Relaxed structures: amorphous Ta35Hf30Bi29Zr6 oxide

A learned potential made each cell by melting and quenching, and DFT then relaxed it at 0 K.

A cell of the glass, with its volume free (Bi10Hf10O69Ta12Zr2), relaxed in r2SCAN+rVV10:
103
Lattice="11.1667 0 0 0 11.1667 0 0 0 11.1667" pbc="T T T"
Ta 1.928 9.874 0.135
O 9.494 0.435 0.215
Bi 4.388 2.094 0.248
O 0.386 2.309 0.269
O 5.006 5.415 0.317
O 9.484 7.079 0.275
O 8.101 4.28 0.486
O 2.919 3.762 0.632
Ta 7.672 0.211 0.674
O 7.029 1.925 1.077
Hf 1.023 3.875 1.317
O 0.709 10.699 1.373
O 2.923 6.506 1.49
Bi 10.225 9.239 1.456
O 2.927 9.167 1.592
O 10.246 3.716 2.238
O 4.355 1.731 2.336
Hf 8.069 3.203 2.284
Hf 4.79 5.694 2.314
O 7.525 10.496 2.335
O 9.268 1.423 2.529
O 0.407 7.789 2.541
O 6.472 6.76 2.561
O 1.507 2.634 2.862
O 6.38 4.32 2.894
O 1.237 5.18 2.985
Ta 2.292 7.855 2.997
Bi 2.614 0.392 3.104
Bi 10.345 6.019 3.186
O 3.761 4.418 3.501
O 4.074 7.222 3.53
O 7.137 1.817 3.708
Hf 10.791 2.17 3.688
Ta 8.293 0.245 3.902
O 9.856 10.142 3.913
O 8.508 7.292 3.982
O 1.862 9.555 3.988
O 8.592 4.455 4.076
Ta 7.275 5.878 4.125
Bi 5.112 2.474 4.268
Ta 2.139 4.033 4.412
O 4.328 0.171 4.518
O 0.828 0.753 4.453
O 1.968 7.243 4.818
O 9.365 1.506 5.036
O 2.873 2.499 5.148
O 0.228 3.527 5.071
O 7.094 10.528 5.087
O 5.673 5.718 5.225
Hf 0.317 10.158 5.224
O 10.749 6.096 5.324
O 4.721 8.796 5.5
Zr 3.973 6.958 5.621
O 2.537 5.173 5.963
Ta 5.27 10.528 5.976
O 7.964 6.038 6.231
Bi 8.39 8.614 6.171
O 11.01 8.462 6.343
O 5.611 1.34 6.387
Bi 9.866 4.512 6.397
O 9.702 10.504 6.545
Hf 1.024 6.814 6.697
O 2.764 7.68 7.234
O 1.159 10.623 7.164
Bi 9.076 1.368 7.318
O 5.007 3.875 7.305
Hf 6.403 5.381 7.349
O 6.544 9.531 7.296
O 5.125 6.889 7.477
O 0.52 5.009 7.621
O 4.067 10.434 7.557
Bi 2.26 3.574 7.694
O 7.54 3.576 7.709
Ta 5.73 2.286 8.071
O 7.212 0.84 8.214
Zr 10.783 9.572 8.244
O 8.87 8.652 8.369
Hf 4.256 8.454 8.505
Hf 2.466 0.205 8.64
O 0.234 7.516 8.641
O 4 1.708 8.701
O 0.971 1.818 8.743
O 9.528 11.116 8.95
Hf 7.408 10.036 9.077
O 2.999 4.724 9.253
O 7.104 5.705 9.291
O 9.667 5.26 9.461
O 2.761 9.542 9.503
O 9.394 2.581 9.555
O 5.997 8.57 9.64
O 6.355 2.979 9.836
Ta 8.024 4.022 9.818
O 0.643 10.757 9.792
O 3.574 7.27 9.993
Ta 10.759 1.307 10.125
Ta 10.794 6.558 10.194
O 6.367 0.021 10.512
O 2.848 0.452 10.94
Ta 3.217 5.691 10.852
O 8.123 9.383 11.003
O 0.959 5.516 11.081
Bi 7.138 7.342 11.07
O 0.52 8.463 11.057

A cell of the glass, with its volume free (Bi9Hf10O65Ta11Zr2), relaxed in r2SCAN+rVV10:
97
Lattice="10.9346 0 0 0 10.9346 0 0 0 10.9346" pbc="T T T"
Ta 10.593 8.714 0.289
O 9.329 2.089 0.47
Zr 6.94 7.952 0.465
O 0.562 3.935 0.662
O 0.322 6.96 0.67
O 2.609 5.54 0.798
O 5.478 6.392 0.795
Bi 5.763 4.183 0.866
O 8.848 8.508 0.87
O 8.167 4.377 1.045
O 3.605 10.566 1.106
O 2.92 2.509 1.207
O 6.215 9.627 1.306
Ta 5.338 0.381 1.361
O 2.891 8.028 1.44
O 0.37 10.034 1.431
Bi 0.603 1.776 1.568
O 6.93 1.713 1.856
Ta 8.445 2.749 1.97
Hf 0.792 5.385 2.031
Hf 3.928 6.408 2.184
O 7.44 6.879 2.238
Hf 2.173 9.762 2.412
O 4.418 4.375 2.58
O 1.968 0.772 2.956
O 4.781 1.19 2.992
O 10.043 5.279 3.131
O 9.903 2.273 3.168
O 1.348 3.463 3.214
Hf 3.261 2.478 3.275
O 2.17 6.068 3.335
O 7.655 4.072 3.572
Ta 8.258 6.049 3.603
O 0.878 8.429 3.718
O 4.363 7.276 3.894
O 9.326 7.549 4.24
O 3.092 9.586 4.248
O 10.198 10.596 4.411
O 7.47 0.51 4.609
Bi 10.72 3.511 4.829
Hf 2.447 7.52 4.758
Bi 6.662 2.692 5.015
O 3.959 3.517 5.017
Bi 6.57 9.462 4.99
O 7.126 6.446 5.076
Ta 10.403 8.831 5.091
O 3.069 1.339 5.162
Ta 9.144 0.641 5.738
O 8.693 2.535 5.661
Bi 5.024 5.757 5.652
O 0.088 1.594 5.916
O 1.334 6.211 5.888
O 8.57 9.591 5.874
Ta 3.015 10.517 5.967
O 1.282 9.369 6.053
O 4.839 10.244 6.166
O 3.745 7.63 6.376
O 6.616 4.229 6.59
Ta 3.372 2.79 6.687
O 1.476 3.479 6.997
O 10.158 8.212 6.959
O 6.725 8.702 7.109
O 7.484 0.532 7.265
O 2.557 1.061 7.403
O 3.832 4.526 7.4
O 10.032 10.873 7.397
Ta 1.089 5.471 7.618
O 4.982 2.222 7.668
O 5.641 6.364 7.734
Bi 7.803 6.534 7.69
Ta 0.497 1.625 7.91
O 10.253 5.252 7.905
Zr 4.767 8.459 7.939
O 2.874 9.609 7.884
Hf 0.714 9.13 8.114
Hf 8.396 9.623 8.127
O 9.913 2.438 8.437
Hf 5.694 4.202 8.422
O 1.413 7.268 8.38
O 5.139 10.414 8.803
Ta 6.451 0.926 8.868
O 0.839 0.084 9.019
O 7.062 2.744 9.272
O 1.944 5.229 9.343
O 7.289 5.211 9.334
O 1.687 2.393 9.38
O 7.433 8.05 9.407
O 9.97 8.996 9.412
Bi 3.018 0.116 9.608
O 4.094 7.746 9.663
O 7.731 10.781 9.675
Bi 9.06 3.844 9.873
O 4.431 4.058 10.054
O 1.476 8.958 10.194
Hf 2.368 7.13 10.328
O 5.336 1.252 10.64
Hf 2.465 3.727 10.609

A cell of the glass, with its volume free (Bi10Hf10O69Ta12Zr2), relaxed in r2SCAN+rVV10:
103
Lattice="11.2517 0 0 0 11.2517 0 0 0 11.2517" pbc="T T T"
O 2.056 6.302 0.044
Ta 8.951 1.048 0.125
Hf 0.68 3.015 0.14
O 9.919 6.982 0.219
O 10.006 10.643 0.153
O 4.536 1.193 0.333
O 7.043 6.658 0.546
Ta 0.56 7.396 0.453
O 7.347 0.244 0.649
O 2.658 10.687 0.594
O 8.344 2.84 0.725
O 10.693 4.629 0.704
Hf 4.762 3.221 0.837
O 4.535 5.366 0.794
Hf 0.598 10.97 0.891
Bi 8.46 8.256 1.033
O 10.838 1.552 1.338
O 0.785 8.961 1.442
O 5.116 9.767 1.704
Hf 2.752 5.541 1.823
O 1.265 3.878 1.945
Ta 3.746 11.036 2.14
O 6.235 3.34 2.238
O 2.494 1.415 2.327
O 1.016 6.507 2.298
O 8.531 5.023 2.455
Ta 8.084 3.151 2.629
Bi 6.334 5.952 2.647
O 3.705 3.847 2.654
Bi 6.915 10.656 2.73
O 8.509 1.2 2.766
Hf 10.727 5.221 2.83
O 0.319 10.908 2.903
O 5.21 0.811 3.003
O 3.875 6.8 3.039
O 10.001 7.241 2.995
O 7.325 7.693 3.4
O 2.92 9.99 3.421
Ta 2.191 2.919 3.492
O 10.026 3.242 3.493
Zr 10.386 1.115 3.662
Bi 1.024 9.149 3.964
O 1.343 4.592 4.204
O 7.539 3.216 4.54
O 9.496 10.525 4.478
O 0.968 1.729 4.577
O 10.182 5.452 4.831
Bi 8.991 7.421 4.836
O 5.504 5.716 4.889
Ta 4.145 7.144 4.911
O 6.717 11.092 4.897
Bi 5.62 1.922 5.048
O 3.306 2.415 4.981
O 5.019 8.756 5.151
O 2.33 7.032 5.339
O 9.48 1.673 5.533
Hf 9.177 3.823 5.703
O 1.407 10.49 5.655
Ta 2.3 0.851 5.899
Ta 8.533 11.244 5.941
Hf 0.965 5.433 6.001
O 7.929 5.535 6.023
O 4.18 0.311 6.153
O 11.124 7.066 6.633
Hf 5.568 10.141 6.632
O 11.001 3.861 6.652
O 7.621 9.57 6.73
O 6.953 1.058 6.839
Ta 6.202 5.375 6.786
O 4.548 6.522 6.881
O 5.756 3.608 7.021
O 2.366 4.598 7.089
O 1.707 1.497 7.474
O 9.578 11.032 7.477
O 4.231 8.949 7.605
O 8.625 3.294 7.698
Bi 10.815 2.252 8.152
O 1.864 7.303 8.271
Ta 3.68 7.386 8.421
O 6.635 5.928 8.54
Ta 11.073 7.412 8.507
O 9.529 8.423 8.506
Bi 6.914 2.29 8.571
O 6.248 10.457 8.591
Hf 8.274 9.974 8.714
O 3.869 2.193 8.937
Hf 2.838 3.9 8.852
O 3.97 5.514 9.222
O 10.604 5.767 9.167
O 0.954 3.566 9.385
O 3.584 10.731 9.395
O 8.43 0.715 9.567
O 4.711 7.776 10.044
O 0.55 8.385 10.096
Ta 3.143 0.986 10.246
O 10.07 2.651 10.282
Zr 5.7 5.865 10.41
O 7.594 9.006 10.396
Bi 9.173 4.764 10.543
Bi 5.463 9.823 10.519
O 1.206 1.079 10.593
O 5.945 3.843 10.59
O 2.833 3.269 11.125

A cell of the glass, with its volume free (Bi10Hf10O69Ta12Zr2), relaxed in r2SCAN+rVV10:
103
Lattice="11.2613 0 0 0 11.2613 0 0 0 11.2613" pbc="T T T"
O 11.072 2.116 0.001
O 8.571 0.818 0.056
O 10.598 10.005 0.235
O 10.46 5.311 0.341
Bi 2.836 0.318 0.531
O 5.434 8.93 0.552
O 5.945 1.405 0.768
O 6.54 4.193 0.757
O 5.295 6.434 0.768
Bi 3.141 7.688 0.792
Hf 8.602 4.897 0.901
O 1.921 9.639 1.003
Ta 6.355 10.621 1.035
Ta 9.943 1.475 1.352
O 8.477 2.767 1.491
O 8.374 6.785 1.666
O 7.605 9.379 1.789
O 4.582 10.899 1.847
O 0.772 0.701 1.906
Hf 6.505 7.567 1.994
Hf 0.079 9.978 2.119
Bi 4.796 4.613 2.209
O 9.677 11.24 2.569
O 3.206 1.747 2.717
O 10.665 2.646 2.783
O 6.844 0.209 2.916
O 3.24 6.422 2.856
O 10.051 8.729 2.942
O 8.986 4.838 2.992
Ta 5.098 1.164 3.07
Ta 1.261 2.201 3.099
O 1.836 4.004 3.149
O 0.434 6.464 3.184
O 5.285 8.541 3.226
O 5.926 6.023 3.304
Hf 9.698 6.766 3.308
O 5.797 2.881 3.408
Zr 8.318 9.904 3.755
O 1.257 9.819 3.918
Ta 1.842 5.665 4.118
Bi 8.363 3.194 4.168
O 7.966 7.795 4.151
Hf 4.446 7.266 4.447
O 4.67 0.431 4.708
O 1.031 1.657 4.804
O 3.752 5.202 4.998
O 2.373 7.435 5.048
O 9.629 10.218 5.216
O 9.807 6.142 5.252
O 7.425 4.594 5.429
O 6.864 10.064 5.39
O 3.94 9.158 5.537
Ta 1.841 9.255 5.544
O 0.966 5.234 5.75
Hf 7.76 6.506 5.812
O 5.743 6.873 5.956
O 9.587 3.034 6.074
Bi 2.823 1.713 6.237
Ta 5.244 10.414 6.158
O 2.181 10.852 6.486
Bi 10.529 1.229 6.624
Bi 5.148 4.763 6.595
O 0.335 8.479 6.605
Hf 11.096 6.396 6.87
O 9.092 7.581 7.045
O 4.813 0.842 7.128
Hf 9.57 9.553 7.082
O 8.574 0.139 7.385
O 1.195 1.976 7.629
O 3.471 3.479 7.652
O 7.402 5.795 7.788
O 5.402 9.658 7.9
Bi 8.613 3.696 8.144
O 10.088 5.324 8.33
O 1.468 6.007 8.422
O 4.423 5.663 8.471
O 10.542 10.461 8.617
O 10.183 1.973 8.716
O 8.274 9.232 8.742
Zr 8.28 7.198 9.028
Bi 4.815 1.621 9.149
Ta 2.788 4.6 9.084
O 7.157 1.469 9.316
Hf 8.523 11.159 9.388
O 6.227 7.548 9.522
O 10.376 7.514 9.531
Ta 0.775 2.09 9.566
O 6.06 3.6 9.685
Ta 5.197 9.162 9.735
O 0.854 4.104 9.779
O 2.686 2.612 9.866
O 3.584 8.292 9.944
Bi 0.631 9.44 9.942
O 1.366 0.324 10.009
Ta 0.103 5.939 10.108
Hf 5.692 5.57 10.201
O 4.263 10.926 10.19
O 8.718 3.561 10.41
O 6.82 10.402 10.42
O 7.785 5.928 10.522
O 3.644 5.001 10.707
Ta 7.236 2.519 11.025
O 1.318 6.944 11.069

A cell of the glass, with its volume free (Bi9Hf10O65Ta11Zr2), relaxed in r2SCAN+rVV10:
97
Lattice="10.9504 0 0 0 10.9504 0 0 0 10.9504" pbc="T T T"
O 7.169 10.875 0.094
Bi 3.055 2.406 0.207
Ta 0.3 10.598 0.336
O 10.031 1.401 0.377
O 1.345 8.981 0.403
Bi 3.593 9.433 0.434
O 1.969 0.638 0.452
O 5.772 8.3 0.772
O 8.785 7.12 0.903
Ta 10.334 3.267 0.986
O 10.292 5.195 0.978
Bi 1.298 6.728 1.304
O 3.377 7.54 1.488
O 5.918 5.222 1.642
Bi 8.283 0.781 2.02
O 8.643 3.048 1.966
O 8.081 9.284 2.039
Hf 5.211 7.055 2.237
O 10.879 10.704 2.199
O 6.169 1.596 2.26
O 3.31 2.108 2.33
O 0.508 2.902 2.469
O 10.855 7.977 2.454
Ta 8.897 7.744 2.786
Bi 7.571 4.531 3.406
O 4.002 5.777 3.426
O 7.124 7.031 3.424
Ta 4.84 1.831 3.515
O 1.173 5.693 3.466
O 9.427 5.879 3.482
Hf 1.59 1.72 3.642
O 5.063 8.411 3.746
Hf 0.575 9.502 3.74
O 2.337 10.668 3.722
O 2.159 8.113 4.035
O 9.478 8.834 4.335
O 4.895 0.224 4.406
O 0.115 0.714 4.555
O 5.764 3.048 4.604
O 8.458 1.198 4.697
O 9.313 3.735 4.739
Ta 10.763 5.081 4.743
Ta 2.78 6.285 4.674
O 3.114 2.38 4.795
Hf 3.683 9.472 4.837
O 0.689 3.094 5.169
O 6.371 5.401 5.383
Hf 6.024 7.412 5.385
Ta 9.93 1.947 5.562
O 3.828 7.489 5.718
O 0.584 9.398 5.741
O 1.582 5.2 5.836
O 3.855 4.828 5.909
O 10.373 6.47 5.919
O 5.608 9.351 6.054
Bi 6.853 0.31 6.179
Hf 9.719 8.364 6.318
Ta 2.531 3.381 6.437
Ta 5.621 3.952 6.428
O 7.832 7.46 6.387
O 3.125 9.924 6.805
O 6.98 2.626 6.865
O 10.338 0.681 7.04
O 8.405 9.887 6.998
O 1.812 1.633 7.223
O 9.671 3.102 7.206
O 4.215 2.905 7.297
Hf 1.229 10.52 7.295
O 5.408 7.199 7.502
O 6.398 4.799 8.013
O 10.76 9.046 7.954
Hf 4.877 9.106 8.003
O 1.77 4.116 8.127
O 5.708 0.115 8.16
Hf 7.246 6.839 8.279
Hf 8.067 3.475 8.432
O 8.832 5.431 8.378
Bi 2.115 6.26 8.64
Zr 9.413 10.502 8.66
O 8.197 1.22 8.794
Bi 0.321 2.517 8.77
O 6.581 8.773 9.128
O 0.505 0.123 9.252
O 8.82 7.696 9.379
O 3.473 8.781 9.385
Ta 6.328 0.997 9.757
O 0.276 6.341 9.808
O 6.622 2.873 9.922
O 9.344 3.839 10.116
O 3.265 5.675 10.223
Ta 9.435 5.938 10.232
O 7.087 6.111 10.244
O 4.604 0.941 10.482
Bi 5.426 4.823 10.537
O 9.554 9.833 10.634
O 1.039 3.261 10.813
Zr 7.624 8.664 10.944

A cell of the glass, with its volume free (Bi10Hf10O69Ta12Zr2), relaxed in r2SCAN+rVV10:
103
Lattice="11.4162 0 0 0 11.4162 0 0 0 11.4162" pbc="T T T"
Bi 5.174 1.624 0.094
O 10.164 3.5 0.072
O 10.75 8.022 0.181
Hf 0.558 4.406 0.264
O 7.29 10.57 0.256
O 9.722 11.354 0.769
O 4.937 6.218 0.873
O 3.43 1.084 1.23
Ta 10.53 9.678 1.168
O 1.495 3.063 1.444
O 4.661 3.486 1.355
O 7.78 3.811 1.377
Ta 6.136 4.798 1.524
O 5.931 8.8 1.581
Bi 0.554 1.034 1.658
O 11.414 5.526 1.905
Hf 3.997 7.813 1.876
O 8.871 9.018 1.917
O 1.994 7.627 2.115
O 3.505 9.761 2.173
O 5.766 11.34 2.319
Ta 7.419 10.165 2.371
O 7.08 6.322 2.474
O 0.105 10.202 2.62
O 2.989 5.182 2.716
Ta 3.922 0.035 2.799
Hf 3.056 3.12 2.772
O 10.489 2.042 2.952
Ta 1.389 6.085 2.982
Bi 8.142 2.306 3.176
O 8.345 0.027 3.305
O 2.075 1.106 3.329
O 6.096 4.101 3.419
O 4.541 1.827 3.583
O 4.734 7.225 3.647
O 1.088 3.962 4.002
Ta 6.546 7.238 3.985
O 7.065 9.082 3.974
O 9.19 3.714 4.504
Ta 10.96 3.028 4.597
O 3.828 10.836 4.71
O 1.143 6.491 4.821
Hf 5.406 3.075 4.891
O 3.366 3.585 4.88
Bi 10.531 10.575 5.176
O 7.043 1.982 5.274
O 6.918 5.969 5.362
O 11.366 1.44 5.506
Bi 2.214 0.784 5.7
Hf 1.944 4.824 5.926
O 5.66 7.999 5.952
Zr 5.161 9.946 5.979
O 1.087 10.4 6.06
O 6.734 11.003 6.245
O 11.186 4.125 6.25
O 3.535 6.103 6.285
O 10.392 8.693 6.401
O 5.398 4.194 6.615
Ta 5.36 6.17 6.633
Bi 9.039 4.525 6.916
Bi 1.032 8.04 6.909
O 9.366 11.187 6.867
O 9.066 2.398 7.018
Ta 7.643 1.101 7.098
O 3.94 1.205 7.22
O 1.187 5.925 7.54
O 2.5 3.666 7.551
O 4.239 9.969 7.64
Bi 8.615 9.205 7.769
O 6.385 2.195 7.985
Zr 4.484 2.962 8.157
O 5.947 6.303 8.342
O 1.45 0.612 8.436
Bi 0.084 2.336 8.428
O 9.212 7.14 8.429
O 7.637 0.005 8.741
Hf 3.485 11.358 8.865
O 9.042 4.124 9.015
O 0.284 8.39 8.972
Hf 2.152 5.104 9.159
O 3.214 6.943 9.249
O 4.168 4.576 9.425
Hf 0.248 10.518 9.385
O 2.252 9.911 9.465
O 9.619 9.81 9.61
O 10.52 0.868 9.682
O 3.951 1.81 9.784
O 1.166 3.393 9.94
O 0.029 5.767 9.953
Ta 10.083 7.003 10.081
O 6.429 8.045 10.098
Hf 5.016 6.334 10.176
Hf 8.683 0.299 10.42
O 4.837 10.864 10.392
Bi 1.917 8.057 10.641
O 7.884 2.101 10.699
Ta 8.478 3.977 10.816
O 6.489 4.792 10.932
O 8.909 5.944 11.05
Ta 5.787 9.386 11.146
O 2.156 5.554 11.212
O 4.107 8.314 11.262
O 0.521 10.351 11.304
